Relaxed structures: In0.4375Ga0.5625Sb/In0.125Al0.8125Ga0.0625Sb on GaSb(001)

Each layer is strained to the substrate's lattice, and an alloy is one quasirandom cell.

A superlattice of the two layers (Al19Ga15In14Sb48), relaxed in r2SCAN:
96
Lattice="8.6394 0 0 0 8.6394 0 0 0 38.2925" pbc="T T T"
Ga 4.316 0.008 0.885
In 8.628 0.014 0.856
Ga 4.315 4.315 0.873
In 8.628 4.308 0.858
Sb 6.392 0.01 2.527
Sb 6.377 4.314 2.502
Sb 2.248 4.367 2.469
Sb 2.234 8.582 2.49
Ga 2.203 6.461 4.046
Ga 6.434 6.466 4.037
Ga 6.414 2.178 4.061
In 2.193 2.168 4.151
Sb 8.634 6.408 5.517
Sb 4.325 6.477 5.636
Sb 8.503 2.25 5.657
Sb 4.433 2.155 5.783
Ga 4.351 4.362 7.224
Ga 8.586 4.373 7.211
Ga 4.37 8.59 7.229
In 8.599 8.605 7.238
Sb 2.16 4.326 8.686
Sb 2.27 0.003 8.781
Sb 6.457 4.422 8.811
Sb 6.376 8.538 8.908
In 2.239 2.192 10.485
In 6.421 2.186 10.493
In 2.217 6.456 10.48
Ga 6.409 6.453 10.482
Sb 8.531 6.476 11.996
Sb 0.011 2.159 12.125
Sb 4.421 6.463 12.207
Sb 4.331 2.169 12.34
Ga 4.372 4.362 13.804
In 8.597 4.365 13.791
Ga 4.374 8.591 13.805
In 8.598 8.589 13.789
Sb 2.261 4.443 15.342
Sb 2.253 8.506 15.359
Sb 6.384 4.323 15.49
Sb 6.398 8.632 15.507
In 2.209 2.164 16.915
Ga 6.411 2.17 17.025
Ga 2.223 6.462 17.013
Ga 6.432 6.466 17.036
Sb 8.578 2.242 18.511
Sb 0.015 6.4 18.483
Sb 4.319 6.477 18.64
Sb 4.36 2.156 18.674
Al 0.011 4.321 20.138
In 0.014 8.638 20.141
Al 4.314 4.318 20.2
Al 4.312 8.636 20.201
Sb 6.499 4.254 21.696
Sb 2.229 0 21.837
Sb 6.414 0.071 21.777
Sb 2.147 4.317 21.755
Al 2.166 2.177 23.358
Al 6.478 2.182 23.351
Al 2.166 6.461 23.351
In 6.479 6.461 23.384
Sb 4.326 2.173 24.923
Sb 8.638 2.162 24.915
Sb 0.094 6.479 24.998
Sb 4.229 6.472 25.005
Al 0.012 0.017 26.507
Al 4.311 0.018 26.507
Al 0.013 4.304 26.506
Al 4.31 4.305 26.506
Sb 6.475 4.321 28.042
Sb 2.159 0.012 28.072
Sb 2.168 4.308 28.056
Sb 6.484 8.631 28.061
Al 2.168 2.17 29.605
Al 6.474 2.168 29.608
Al 2.168 6.469 29.603
Ga 6.47 6.464 29.606
Sb 0.013 2.242 31.123
Sb 8.635 6.402 31.137
Sb 4.309 2.16 31.157
Sb 4.324 6.479 31.172
Al 4.305 0.012 32.716
Al 4.308 4.308 32.717
In 0.026 0.012 32.784
Al 0.022 4.31 32.771
Sb 6.368 0.097 34.337
Sb 6.457 4.227 34.256
Sb 2.195 4.324 34.342
Sb 2.284 8.637 34.424
Al 2.219 2.179 35.941
Al 6.415 2.183 35.947
Al 2.232 6.462 35.946
In 6.423 6.461 35.908
Sb 8.636 2.162 37.381
Sb 0.076 6.479 37.444
Sb 4.314 2.171 37.607
Sb 4.264 6.473 37.658
